Relaxed point defects in CdZnSe2 (I-42d)

Each is one defect in a periodic cell, named by the atoms that it adds and removes. Nearby atoms may have rearranged, and its site needn't be the most stable one. Unless it was free, the lattice is the bulk crystal's, which may come from another functional.

One Se vacancy (Cd12Se23Zn12, charge +2), relaxed in r2SCAN:
47
Lattice="2.9613 -8.8838 -5.8334 2.9613 8.8838 -5.8334 8.8838 -2.9613 5.8334" pbc="T T T"
Cd 5.934 -2.988 -8.816
Zn 9.204 -0.375 -8.369
Cd 5.573 3.296 -8.395
Se 4.41 -4.591 -7.31
Se 7.362 -1.363 -7.259
Se 4.445 1.271 -7.296
Zn 6.252 -5.557 -6.181
Cd 2.988 -2.888 -5.852
Cd 8.895 -3 -5.774
Zn 5.94 0.024 -5.792
Zn 11.845 -0.013 -5.798
Cd 8.878 2.955 -5.794
Zn 5.905 5.898 -5.793
Se 13.116 -4.476 -4.352
Se 4.605 -1.453 -4.377
Se 10.528 -1.469 -4.372
Se 7.259 1.474 -4.366
Se 4.614 4.398 -4.39
Se 7.221 -4.476 -4.314
Cd 2.947 0.027 -2.954
Cd 8.949 -5.953 -2.936
Zn 5.901 -2.909 -2.939
Zn 11.812 -2.949 -2.937
Cd 8.89 -0.001 -2.887
Zn 5.965 2.955 -2.93
Se 10.346 -10.156 -1.491
Se 10.354 -4.268 -1.479
Se 1.526 -1.669 -1.491
Se 7.389 -1.651 -1.471
Se 4.472 1.621 -1.484
Se 10.389 1.655 -1.467
Se 7.409 4.29 -1.465
Se 7.435 -7.536 -1.43
Se 4.485 -4.241 -1.429
Cd 11.483 5.597 -0.373
Zn 8.86 -2.973 -0.034
Cd 5.981 0.014 -0.001
Cd 11.814 -0.031 0.004
Zn 8.868 2.932 -0.029
Se 10.204 -7.356 1.394
Se 10.18 -1.51 1.43
Se 4.251 -1.43 1.412
Se 7.564 -4.427 1.452
Se 7.598 1.463 1.453
Zn 8.868 -5.92 2.876
Cd 5.894 -2.951 2.86
Zn 8.918 -0.034 2.87

One Se vacancy (Cd12Se23Zn12, charge -2), relaxed in r2SCAN:
47
Lattice="2.9613 -8.8838 -5.8334 2.9613 8.8838 -5.8334 8.8838 -2.9613 5.8334" pbc="T T T"
Cd 6.018 0.384 -11.176
Cd 5.883 -3.015 -8.579
Se 7.427 -1.151 -7.48
Se 4.42 1.331 -7.281
Se 4.531 -4.8 -7.114
Cd 8.82 -2.799 -5.958
Zn 5.921 -0.051 -5.901
Cd 3.006 -3.078 -5.814
Cd 2.962 2.964 -5.825
Zn 6.161 -6.425 -5.292
Se 7.293 -4.358 -4.41
Se 4.6 -1.486 -4.362
Se 10.561 -1.492 -4.395
Se 7.236 1.473 -4.403
Se 4.591 4.469 -4.379
Se 13.157 -4.513 -4.331
Zn 6.125 -8.214 -3.635
Cd 3.038 -6.485 -3.463
Cd 8.901 -0.01 -2.952
Zn 5.914 2.964 -2.952
Cd 8.864 -5.871 -2.883
Zn 5.875 -3.031 -2.899
Zn 11.867 -3.006 -2.893
Cd 2.932 -0.026 -2.874
Se 4.283 -4.443 -1.672
Se 7.37 -7.551 -1.482
Se 7.424 -1.692 -1.483
Se 4.482 1.62 -1.481
Se 7.374 4.305 -1.466
Se 10.346 -10.205 -1.442
Se 10.399 -4.307 -1.394
Se 10.332 1.661 -1.448
Se 1.354 -1.481 -1.309
Zn 2.928 -3.003 -0.15
Cd 5.857 -5.875 -0.087
Zn 8.907 -8.808 -0.005
Zn 8.889 -2.982 0.029
Cd 5.935 -0.057 -0.023
Zn 8.839 2.978 0.027
Se 4.214 -1.52 1.36
Se 7.512 -4.439 1.456
Se 10.179 -1.47 1.481
Se 7.536 1.47 1.484
Se 10.2 -7.392 1.553
Cd 5.883 -2.892 2.91
Zn 8.883 -5.844 2.985
Zn 8.884 0.034 3.002

One Zn vacancy (Cd12Se24Zn11, charge -2), relaxed in r2SCAN:
47
Lattice="2.9613 -8.8838 -5.8334 2.9613 8.8838 -5.8334 8.8838 -2.9613 5.8334" pbc="T T T"
Cd 5.923 0.002 -11.634
Cd 6.009 -2.9 -8.701
Zn 8.849 -0.092 -8.739
Cd 5.838 2.887 -8.686
Se 4.447 -4.581 -7.292
Se 7.349 -1.216 -7.256
Se 4.488 1.219 -7.236
Cd 8.807 -2.893 -5.927
Cd 3.02 2.889 -5.915
Zn 5.926 -5.92 -5.84
Zn 11.812 0.018 -5.835
Zn 5.924 5.878 -5.849
Cd 3.026 -2.904 -5.743
Cd 8.821 2.889 -5.745
Se 4.615 -7.393 -4.368
Se 7.239 -4.434 -4.382
Se 13.15 -4.434 -4.351
Se 10.492 -1.47 -4.397
Se 4.701 -1.434 -4.429
Se 7.138 1.418 -4.44
Se 4.596 4.431 -4.381
Zn 5.827 -2.946 -2.952
Cd 3.043 -0.08 -2.973
Cd 8.809 0.075 -2.981
Zn 6.001 2.925 -2.971
Cd 8.874 -5.9 -2.906
Zn 11.866 -2.853 -2.892
Zn 11.842 2.953 -2.903
Cd 8.887 5.914 -2.916
Se 10.368 -10.189 -1.455
Se 7.388 -7.563 -1.481
Se 4.442 -4.324 -1.459
Se 10.382 -4.278 -1.459
Se 7.41 -1.667 -1.479
Se 1.481 -1.639 -1.452
Se 4.442 1.654 -1.476
Se 10.359 1.636 -1.448
Se 7.403 4.282 -1.442
Zn 8.905 -2.953 -0.008
Cd 5.938 0.001 -0.046
Zn 8.901 2.973 0.011
Se 7.575 -4.449 1.449
Se 4.3 -1.493 1.421
Se 10.199 -7.399 1.454
Se 10.219 -1.487 1.473
Se 7.565 1.479 1.46
Zn 8.915 0.008 2.92

One interstitial Se atom (Cd12Se25Zn12, charge -2), relaxed in r2SCAN:
49
Lattice="2.9613 -8.8838 -5.8334 2.9613 8.8838 -5.8334 8.8838 -2.9613 5.8334" pbc="T T T"
Cd 5.942 -2.953 -8.661
Zn 8.898 -0.071 -8.703
Se 4.431 1.382 -7.283
Se 7.411 -1.339 -7.226
Se 4.437 -4.649 -6.915
Cd 3.002 -8.752 -5.902
Cd 8.946 -3.047 -5.874
Zn 5.858 -0.003 -5.861
Cd 2.948 -2.893 -5.777
Cd 8.787 2.937 -5.802
Cd 2.976 2.995 -5.833
Zn 5.996 -5.935 -5.683
Se 10.499 -1.459 -4.454
Se 13.203 -4.101 -4.377
Se 7.155 1.442 -4.404
Se 4.675 -7.448 -4.299
Se 7.296 -4.391 -4.317
Se 4.612 -1.442 -4.333
Se 4.89 4.446 -4.323
Cd 2.973 -5.917 -2.963
Cd 8.811 -0.051 -3.035
Zn 5.954 -2.924 -2.928
Zn 11.823 -2.833 -2.943
Cd 2.902 -0.059 -2.863
Zn 6.026 2.968 -2.856
Cd 8.801 -5.955 -2.843
Se 10.302 1.632 -1.79
Se 10.413 -10.107 -1.561
Se 4.471 -4.272 -1.526
Se 10.394 -4.293 -1.53
Se 7.387 -1.628 -1.454
Se 4.371 1.695 -1.51
Se 7.339 -7.596 -1.382
Se 1.438 -1.713 -1.419
Se 7.536 4.217 -1.393
Zn 8.86 -3.067 -0.08
Cd 5.776 0.005 -0.068
Zn 8.928 -8.899 -0.034
Zn 3.026 -2.994 -0.007
Zn 9.036 2.886 0.109
Se 10.199 -7.402 1.433
Se 7.495 -4.452 1.383
Se 10.153 -1.77 1.426
Se 7.244 1.475 1.421
Se 4.284 -1.507 1.475
Se 10.431 1.518 1.494
Zn 8.851 -5.904 2.818
Zn 8.997 0.101 2.798
Cd 5.954 -2.961 2.948

One interstitial Se atom (Cd12Se25Zn12, charge -1, atomic moments summing to 0.7 μB), relaxed in r2SCAN:
49
Lattice="2.9613 -8.8838 -5.8334 2.9613 8.8838 -5.8334 8.8838 -2.9613 5.8334" pbc="T T T"
Cd 6.027 -2.839 -8.759
Se 4.478 1.355 -7.277
Se 7.452 -1.297 -7.24
Se 4.39 -4.614 -7.12
Cd 3.01 -8.747 -5.91
Zn 5.964 -5.91 -5.823
Cd 8.96 -2.995 -5.847
Zn 5.901 -0.009 -5.835
Cd 8.794 2.925 -5.802
Cd 3.089 2.877 -5.701
Se 4.675 -7.393 -4.357
Se 7.244 -4.388 -4.403
Se 13.194 -4.091 -4.361
Se 4.595 -1.472 -4.379
Se 10.5 -1.41 -4.404
Se 7.217 1.413 -4.354
Se 4.918 4.448 -4.311
Cd 2.98 -5.913 -2.959
Zn 5.925 -2.946 -2.957
Zn 5.949 -8.897 -2.908
Cd 8.754 -5.923 -2.896
Zn 11.808 -2.812 -2.911
Cd 2.903 -0.09 -2.891
Cd 8.843 -0.041 -2.886
Zn 6.063 2.947 -2.851
Zn 11.838 2.949 -2.93
Cd 8.903 5.912 -2.894
Se 10.35 -4.289 -1.556
Se 10.376 1.606 -1.563
Se 4.371 1.68 -1.558
Se 10.376 -10.128 -1.544
Se 4.478 -4.287 -1.514
Se 7.355 -7.571 -1.407
Se 1.459 -1.708 -1.396
Se 7.354 -1.674 -1.447
Se 7.524 4.235 -1.373
Zn 8.81 -3.122 -0.067
Cd 5.76 -0.008 -0.098
Zn 8.911 -8.876 -0.031
Cd 11.799 -5.852 -0.004
Zn 3.061 -2.986 -0.005
Zn 8.963 2.97 0.199
Se 10.205 -7.393 1.44
Se 7.499 -4.514 1.449
Se 10.123 -1.788 1.41
Se 7.235 1.479 1.4
Se 4.292 -1.492 1.48
Se 10.445 1.495 1.526
Zn 8.861 0.014 2.716

One interstitial Cd atom (Cd13Se24Zn12, charge +2), relaxed in r2SCAN:
49
Lattice="2.9613 -8.8838 -5.8334 2.9613 8.8838 -5.8334 8.8838 -2.9613 5.8334" pbc="T T T"
Cd 5.949 -2.933 -8.705
Zn 8.868 0.007 -8.739
Se 4.489 -4.583 -7.26
Se 7.427 -1.298 -7.27
Se 4.482 1.311 -7.304
Cd 2.98 -8.851 -5.798
Zn 5.912 -5.924 -5.805
Cd 2.978 -2.975 -5.827
Cd 8.906 -2.94 -5.84
Zn 5.953 0.012 -5.849
Cd 3.174 2.997 -5.816
Se 4.632 -7.395 -4.358
Se 7.253 -4.419 -4.398
Se 4.612 -1.452 -4.407
Se 10.594 -1.502 -4.4
Se 7.21 1.534 -4.395
Se 13.207 -4.411 -4.328
Se 4.657 4.504 -4.317
Cd 8.884 -0.002 -3.176
Zn 5.81 -3.035 -3.043
Cd 3.009 -5.915 -2.9
Zn 11.874 -2.949 -2.902
Zn 5.955 3 -2.897
Cd 8.895 5.937 -2.883
Cd 8.746 -5.801 -2.763
Cd 3.105 -0.093 -2.769
Se 7.374 -1.657 -1.471
Se 4.456 1.707 -1.452
Se 10.403 1.693 -1.473
Se 10.379 -10.202 -1.442
Se 7.409 -7.594 -1.44
Se 10.406 -4.269 -1.449
Se 4.462 -4.245 -1.443
Se 1.478 -1.638 -1.427
Se 7.42 4.294 -1.443
Cd 8.885 0.015 -0.129
Zn 8.924 -8.87 -0.006
Cd 5.934 -5.925 -0.024
Zn 8.898 -3.082 0.024
Zn 2.983 -2.946 0.014
Zn 8.913 3.11 0.035
Cd 5.758 0.042 0.072
Se 10.239 -7.419 1.459
Se 7.551 -4.453 1.48
Se 4.263 -1.497 1.51
Se 10.267 -1.516 1.527
Se 7.549 1.551 1.561
Zn 9.027 -5.841 2.804
Zn 8.92 0.005 3.048

One interstitial Zn atom (Cd12Se24Zn13, charge +2), relaxed in r2SCAN:
49
Lattice="2.9613 -8.8838 -5.8334 2.9613 8.8838 -5.8334 8.8838 -2.9613 5.8334" pbc="T T T"
Zn 8.887 -0.006 -8.723
Cd 5.924 -2.97 -8.496
Se 4.399 -4.655 -7.25
Se 4.507 1.26 -7.309
Se 7.44 -1.297 -7.222
Zn 5.906 -5.908 -5.779
Cd 2.951 -2.97 -5.81
Cd 8.88 -2.993 -5.781
Zn 5.92 -0.04 -5.772
Zn 2.949 5.91 -5.738
Se 13.228 -4.502 -4.424
Se 10.571 -1.502 -4.382
Se 7.226 1.495 -4.359
Se 4.526 4.468 -4.415
Se 4.625 -7.399 -4.33
Se 7.227 -4.443 -4.348
Se 4.593 -1.509 -4.339
Cd 8.804 -0.124 -3.002
Cd 3.021 0.071 -2.977
Cd 2.969 -5.909 -2.92
Cd 8.854 -5.942 -2.916
Zn 5.93 -2.976 -2.888
Zn 11.775 -2.902 -2.82
Zn 5.964 2.844 -2.798
Se 10.323 -10.168 -1.502
Se 7.391 -7.573 -1.452
Se 4.447 -4.296 -1.46
Se 10.369 -4.317 -1.468
Se 10.385 1.626 -1.453
Se 7.382 4.301 -1.483
Se 1.439 -1.665 -1.445
Se 7.393 -1.661 -1.43
Se 4.404 1.643 -1.407
Cd 11.842 -11.652 -0.011
Zn 8.872 -8.867 -0.023
Cd 5.922 -5.937 -0.013
Zn 3.068 -2.969 -0.002
Zn 8.875 -3.018 -0.031
Cd 11.835 -0.217 -0.002
Cd 5.909 -0.02 0.02
Zn 8.763 2.944 -0.021
Se 10.202 -7.437 1.445
Se 7.544 -4.449 1.438
Se 4.258 -1.476 1.476
Se 10.139 -1.536 1.477
Se 7.545 1.476 1.458
Zn 8.874 -5.941 2.787
Cd 5.924 -2.959 2.885
Zn 8.867 0.014 2.898

Cd in place of one Se atom (Cd13Se23Zn12, charge +4), relaxed in r2SCAN:
48
Lattice="2.9613 -8.8838 -5.8334 2.9613 8.8838 -5.8334 8.8838 -2.9613 5.8334" pbc="T T T"
Cd 5.899 -2.952 -8.762
Cd 5.55 3.292 -8.378
Zn 9.197 -0.351 -8.231
Se 4.397 -4.586 -7.289
Se 4.441 1.267 -7.282
Se 7.342 -1.356 -7.226
Zn 6.264 -5.449 -6.17
Zn 5.933 0.047 -5.791
Cd 8.824 2.948 -5.786
Cd 8.841 -2.941 -5.683
Zn 11.823 0.023 -5.737
Zn 5.904 5.793 -5.742
Se 4.637 -1.49 -4.406
Se 7.204 -4.473 -4.263
Se 13.074 -4.476 -4.297
Se 10.525 -1.448 -4.34
Se 7.251 1.454 -4.325
Se 4.543 4.405 -4.349
Cd 2.932 0.02 -3.233
Zn 11.625 2.882 -3.093
Zn 6.115 3.122 -3.063
Cd 8.928 -5.931 -2.89
Zn 5.877 -2.915 -2.908
Zn 11.78 -2.929 -2.9
Cd 8.914 0.009 -2.849
Cd 8.964 5.856 -2.767
Se 10.347 -4.262 -1.458
Se 7.4 -1.669 -1.49
Se 1.494 -1.623 -1.45
Se 4.461 1.639 -1.474
Se 10.343 -10.096 -1.442
Se 7.436 -7.504 -1.377
Se 4.458 -4.235 -1.409
Se 10.378 1.691 -1.424
Se 7.351 4.321 -1.385
Cd 11.365 5.625 -0.303
Zn 8.864 -2.974 -0.053
Cd 2.926 0.084 -0.102
Cd 11.853 -5.842 -0.029
Cd 6.175 0.009 0.024
Cd 11.815 -0.045 -0.024
Zn 8.852 2.951 0.005
Se 10.202 -7.315 1.428
Se 7.501 -4.377 1.429
Se 10.118 -1.456 1.398
Se 4.279 -1.445 1.521
Se 7.608 1.513 1.518
Zn 8.921 -0.009 2.901

Cd in place of one Se atom (Cd13Se23Zn12, charge -2), relaxed in r2SCAN:
48
Lattice="2.9613 -8.8838 -5.8334 2.9613 8.8838 -5.8334 8.8838 -2.9613 5.8334" pbc="T T T"
Cd 5.949 -2.9 -8.88
Cd 6.304 2.07 -8.926
Zn 8.365 0.597 -7.911
Se 4.453 -4.557 -7.414
Se 4.373 1.19 -7.206
Se 7.359 -1.479 -7.117
Zn 6.016 -5.949 -6.123
Cd 8.991 -3.045 -5.74
Zn 5.833 -0.111 -5.746
Cd 2.91 -8.387 -5.529
Cd 5.506 -7.857 -4.619
Se 13.115 -4.45 -4.456
Se 7.352 1.431 -4.51
Se 4.649 4.496 -4.511
Se 7.23 -4.474 -4.427
Se 4.514 -1.536 -4.292
Se 10.629 -1.541 -4.319
Zn 6.065 3.003 -3.172
Cd 8.909 -0.053 -2.957
Cd 8.765 -6.03 -2.95
Zn 5.889 -3.051 -2.924
Cd 2.864 0.017 -2.873
Zn 11.84 -3.12 -2.846
Se 4.609 1.699 -1.781
Se 10.302 -10.119 -1.569
Se 4.361 -4.421 -1.61
Se 7.434 4.315 -1.578
Se 7.382 -1.679 -1.503
Se 10.363 1.64 -1.524
Se 10.304 -4.411 -1.435
Se 1.328 -1.513 -1.395
Se 7.554 -7.562 -1.17
Zn 2.973 -2.927 -0.246
Cd 5.828 0.006 -0.114
Zn 8.875 2.971 -0.083
Cd 5.975 -5.754 -0.034
Zn 8.871 -2.979 -0.03
Cd 11.853 0.013 -0.042
Cd 11.809 -6.05 0.064
Zn 9.096 -8.873 0.193
Se 4.102 -1.396 1.313
Se 7.496 1.496 1.341
Se 10.166 -1.446 1.405
Se 7.581 -4.375 1.516
Se 10.426 -7.549 1.719
Cd 5.817 -2.791 2.807
Zn 8.832 0.06 2.835
Zn 8.991 -5.927 2.907

Cd in place of one Se atom (Cd13Se23Zn12, charge +1, atomic moments summing to 0.5 μB), relaxed in r2SCAN:
48
Lattice="2.9613 -8.8838 -5.8334 2.9613 8.8838 -5.8334 8.8838 -2.9613 5.8334" pbc="T T T"
Cd 5.904 -2.974 -8.812
Cd 5.744 3.101 -8.603
Zn 9.121 -0.211 -8.479
Se 4.425 -4.625 -7.305
Se 7.372 -1.331 -7.292
Se 4.443 1.271 -7.299
Zn 6.164 -5.661 -6.01
Cd 2.988 -2.92 -5.859
Zn 5.856 5.92 -5.866
Cd 14.7 -2.969 -5.8
Cd 8.941 -2.937 -5.824
Zn 5.939 0.019 -5.802
Cd 8.864 2.96 -5.815
Cd 4.736 -7.413 -4.394
Se 13.083 -4.501 -4.375
Se 4.6 -1.455 -4.377
Se 10.558 -1.461 -4.367
Se 7.246 1.477 -4.362
Se 4.605 4.419 -4.396
Se 7.293 -4.378 -4.343
Cd 8.923 -5.94 -2.94
Zn 11.823 -2.988 -2.937
Zn 5.902 -2.917 -2.93
Cd 2.909 -0.018 -2.925
Cd 8.886 -0.018 -2.905
Zn 5.928 2.961 -2.931
Zn 11.817 2.969 -2.925
Se 10.319 -10.209 -1.514
Se 4.451 -4.263 -1.461
Se 10.347 -4.272 -1.464
Se 1.432 -1.642 -1.464
Se 7.384 -1.647 -1.46
Se 4.437 1.624 -1.477
Se 10.365 1.638 -1.473
Se 7.392 4.281 -1.482
Se 7.455 -7.533 -1.405
Zn 8.928 -8.91 0.01
Zn 8.86 -2.968 -0.016
Cd 5.94 0.007 0.005
Cd 11.827 -0.017 -0.009
Zn 8.857 2.934 -0.04
Se 10.209 -7.366 1.418
Se 7.557 -4.444 1.441
Se 4.22 -1.456 1.41
Se 10.186 -1.497 1.433
Se 7.574 1.462 1.447
Cd 5.898 -2.968 2.865
Zn 8.867 -0.049 2.887

Cd in place of one Se atom (Cd13Se23Zn12, charge +3, atomic moments summing to 0.5 μB), relaxed in r2SCAN:
48
Lattice="2.9613 -8.8838 -5.8334 2.9613 8.8838 -5.8334 8.8838 -2.9613 5.8334" pbc="T T T"
Cd 5.915 -2.971 -8.787
Cd 5.584 3.257 -8.421
Zn 9.176 -0.341 -8.329
Se 4.399 -4.594 -7.322
Se 4.441 1.27 -7.281
Se 7.354 -1.358 -7.249
Zn 6.178 -5.571 -6.13
Zn 5.94 0.035 -5.793
Zn 11.817 0.018 -5.761
Cd 8.843 2.944 -5.77
Zn 5.91 5.839 -5.806
Cd 8.86 -2.968 -5.737
Se 4.634 -1.495 -4.41
Se 10.524 -1.465 -4.356
Se 4.583 4.413 -4.375
Se 7.216 -4.492 -4.307
Se 13.109 -4.464 -4.332
Se 7.238 1.461 -4.323
Cd 2.963 -0.015 -3.09
Zn 6.002 3.035 -2.974
Zn 11.761 2.969 -2.977
Cd 8.941 -5.943 -2.911
Zn 5.899 -2.932 -2.935
Zn 11.804 -2.943 -2.916
Cd 8.913 0.008 -2.867
Cd 8.921 5.88 -2.843
Se 10.322 -10.11 -1.47
Se 10.357 -4.27 -1.467
Se 7.411 -1.677 -1.495
Se 1.524 -1.622 -1.453
Se 4.453 1.583 -1.466
Se 7.421 -7.518 -1.411
Se 4.477 -4.26 -1.434
Se 10.392 1.677 -1.444
Se 7.367 4.304 -1.421
Cd 11.521 5.771 -0.19
Cd 11.858 -5.867 -0.028
Zn 8.871 -2.976 -0.038
Cd 6.108 -0.004 -0.006
Cd 11.814 -0.036 -0.003
Zn 8.878 2.958 -0.02
Cd 2.548 0.466 0.312
Se 10.196 -7.33 1.427
Se 7.536 -4.404 1.446
Se 10.165 -1.5 1.427
Se 4.267 -1.43 1.429
Se 7.611 1.497 1.474
Zn 8.909 -0.028 2.873

Cd in place of one Se atom (Cd13Se23Zn12, charge -1, atomic moments summing to 0.5 μB), relaxed in r2SCAN:
48
Lattice="2.9613 -8.8838 -5.8334 2.9613 8.8838 -5.8334 8.8838 -2.9613 5.8334" pbc="T T T"
Cd 5.947 -2.881 -8.885
Cd 6.434 2.433 -8.546
Zn 8.371 0.597 -7.952
Se 4.443 -4.539 -7.443
Se 4.404 1.227 -7.239
Se 7.37 -1.454 -7.143
Zn 5.959 -5.929 -6.133
Cd 2.939 -3.093 -5.78
Zn 5.846 -0.107 -5.772
Cd 8.941 -3.074 -5.749
Zn 12.023 -0.056 -5.693
Cd 5.07 -7.798 -4.656
Se 13.123 -4.42 -4.472
Se 7.31 1.44 -4.475
Se 4.645 4.489 -4.467
Se 7.192 -4.533 -4.416
Se 4.555 -1.558 -4.322
Se 10.575 -1.538 -4.343
Zn 6.022 2.988 -3.093
Cd 8.831 -5.995 -2.944
Zn 11.84 -3.056 -2.881
Zn 5.934 -3.03 -2.92
Cd 2.914 0.011 -2.938
Cd 8.882 -0.046 -2.938
Se 4.562 1.666 -1.689
Se 10.309 -10.142 -1.605
Se 1.432 -1.673 -1.561
Se 7.431 4.319 -1.571
Se 7.397 -1.679 -1.47
Se 10.373 1.633 -1.534
Se 10.35 -4.387 -1.44
Se 4.457 -4.261 -1.413
Se 7.547 -7.558 -1.225
Zn 2.972 -2.841 -0.067
Cd 5.84 -0.021 -0.065
Zn 8.884 2.973 -0.098
Zn 8.895 -3.001 -0.022
Cd 11.862 0.021 -0.043
Cd 6.02 -5.802 0.054
Se 7.521 1.499 1.34
Se 10.191 -1.457 1.397
Se 4.034 -1.224 1.437
Se 7.614 -4.378 1.552
Se 10.472 -7.663 1.652
Zn 8.993 -6.057 2.818
Cd 5.77 -2.783 2.773
Zn 8.86 0.052 2.807
Cd 8.851 -2.852 5.714

Zn in place of one Se atom (Cd12Se23Zn13, charge +2), relaxed in r2SCAN:
48
Lattice="2.9613 -8.8838 -5.8334 2.9613 8.8838 -5.8334 8.8838 -2.9613 5.8334" pbc="T T T"
Cd 5.914 -2.991 -8.808
Zn 9.116 -0.305 -8.39
Cd 5.616 3.229 -8.45
Se 4.403 -4.607 -7.332
Se 7.344 -1.367 -7.255
Se 4.437 1.27 -7.288
Zn 6.084 -5.717 -6.076
Cd 2.982 -2.917 -5.865
Cd 8.871 -3.006 -5.784
Zn 5.934 0.027 -5.791
Zn 11.842 -0.016 -5.799
Cd 8.867 2.948 -5.793
Zn 5.886 5.896 -5.817
Zn 5.321 -8.085 -4.998
Se 13.168 -4.427 -4.375
Se 4.612 -1.48 -4.393
Se 10.522 -1.486 -4.383
Se 7.253 1.465 -4.351
Se 4.608 4.406 -4.386
Se 7.197 -4.504 -4.345
Cd 2.942 -0.018 -2.98
Cd 8.936 -5.948 -2.947
Zn 11.822 -2.962 -2.943
Zn 5.901 -2.941 -2.946
Cd 8.901 -0.015 -2.89
Zn 5.973 2.98 -2.938
Se 10.36 -10.152 -1.475
Se 10.362 -4.283 -1.49
Se 1.497 -1.657 -1.475
Se 7.397 -1.676 -1.487
Se 4.46 1.599 -1.492
Se 10.388 1.648 -1.467
Se 7.405 4.298 -1.462
Se 7.429 -7.538 -1.435
Se 4.469 -4.258 -1.436
Cd 11.736 5.869 -0.113
Zn 8.877 -2.984 -0.045
Cd 6.029 0.014 -0.024
Cd 11.812 -0.031 0.01
Zn 8.918 2.981 -0.038
Se 10.202 -7.365 1.407
Se 7.561 -4.428 1.44
Se 10.176 -1.515 1.432
Se 4.256 -1.425 1.419
Se 7.614 1.499 1.431
Zn 8.85 -5.918 2.884
Cd 5.95 -2.966 2.921
Zn 8.891 -0.026 2.856

Zn in place of one Se atom (Cd12Se23Zn13, charge +4), relaxed in r2SCAN:
48
Lattice="2.9613 -8.8838 -5.8334 2.9613 8.8838 -5.8334 8.8838 -2.9613 5.8334" pbc="T T T"
Cd 5.884 -2.944 -8.75
Cd 5.559 3.291 -8.366
Zn 9.156 -0.304 -8.263
Se 4.397 -4.592 -7.283
Se 4.437 1.276 -7.273
Se 7.338 -1.348 -7.228
Zn 6.204 -5.522 -6.113
Zn 5.929 0.045 -5.788
Cd 8.834 2.953 -5.769
Cd 8.825 -2.937 -5.683
Zn 11.817 0.026 -5.742
Zn 5.887 5.766 -5.702
Se 4.624 -1.484 -4.399
Se 7.181 -4.465 -4.263
Se 13.101 -4.442 -4.31
Se 10.522 -1.447 -4.342
Se 7.254 1.447 -4.322
Se 4.527 4.385 -4.313
Cd 2.895 0.039 -3.27
Zn 11.648 2.875 -3.093
Zn 6.1 3.08 -3.042
Cd 8.907 -5.913 -2.888
Zn 5.859 -2.911 -2.894
Zn 11.788 -2.923 -2.905
Cd 8.931 0.02 -2.843
Cd 8.932 5.856 -2.8
Se 10.308 -10.096 -1.47
Se 10.352 -4.258 -1.463
Se 7.398 -1.66 -1.494
Se 7.429 -7.498 -1.378
Se 4.451 -4.23 -1.383
Se 1.543 -1.572 -1.396
Se 4.388 1.558 -1.409
Se 10.385 1.717 -1.415
Se 7.329 4.322 -1.391
Zn 3.213 -0.218 -0.345
Cd 11.422 5.697 -0.284
Zn 8.866 -2.97 -0.063
Cd 11.851 -5.846 -0.032
Cd 6.218 0.026 0.046
Cd 11.809 -0.033 -0.026
Zn 8.858 2.992 0.009
Se 10.213 -7.329 1.43
Se 7.523 -4.373 1.438
Se 10.088 -1.426 1.387
Se 4.238 -1.392 1.484
Se 7.615 1.555 1.528
Zn 8.898 0.011 2.913

Zn in place of one Se atom (Cd12Se23Zn13, charge -2), relaxed in r2SCAN:
48
Lattice="2.9613 -8.8838 -5.8334 2.9613 8.8838 -5.8334 8.8838 -2.9613 5.8334" pbc="T T T"
Cd 5.943 -2.828 -8.877
Cd 6.16 2.081 -8.867
Zn 8.69 0.347 -8.305
Se 4.443 -4.51 -7.457
Se 7.396 -1.394 -7.161
Se 4.329 1.184 -7.147
Zn 5.892 -6.052 -6.204
Cd 8.918 -3.026 -5.722
Zn 5.868 -0.095 -5.739
Cd 2.974 -8.249 -5.576
Zn 5.246 -7.451 -4.497
Se 13.144 -4.36 -4.485
Se 7.325 1.445 -4.457
Se 7.174 -4.516 -4.448
Se 4.64 4.499 -4.448
Se 4.541 -1.557 -4.309
Se 10.583 -1.518 -4.308
Zn 6.045 3.007 -3.093
Cd 8.773 -5.984 -2.95
Zn 5.881 -3.092 -2.91
Zn 11.816 -3.098 -2.86
Cd 2.87 -0.024 -2.896
Cd 8.878 -0.047 -2.902
Se 4.58 1.654 -1.744
Se 10.267 -10.076 -1.571
Se 4.325 -4.416 -1.56
Se 7.342 -1.687 -1.466
Se 10.354 1.658 -1.492
Se 7.416 4.343 -1.54
Se 10.301 -4.389 -1.422
Se 1.346 -1.488 -1.339
Se 7.547 -7.526 -1.189
Zn 2.979 -2.899 -0.138
Zn 8.878 3.014 -0.061
Cd 5.938 -5.794 -0.024
Zn 8.849 -2.981 -0.007
Cd 5.8 0.008 -0.043
Cd 11.834 0.045 0.012
Cd 11.805 -6.055 0.063
Zn 9.046 -8.837 0.2
Se 7.498 1.523 1.345
Se 10.153 -1.453 1.427
Se 4.085 -1.34 1.436
Se 7.562 -4.396 1.522
Se 10.38 -7.505 1.729
Cd 5.821 -2.806 2.805
Zn 8.821 0.08 2.834
Zn 8.978 -5.887 2.955
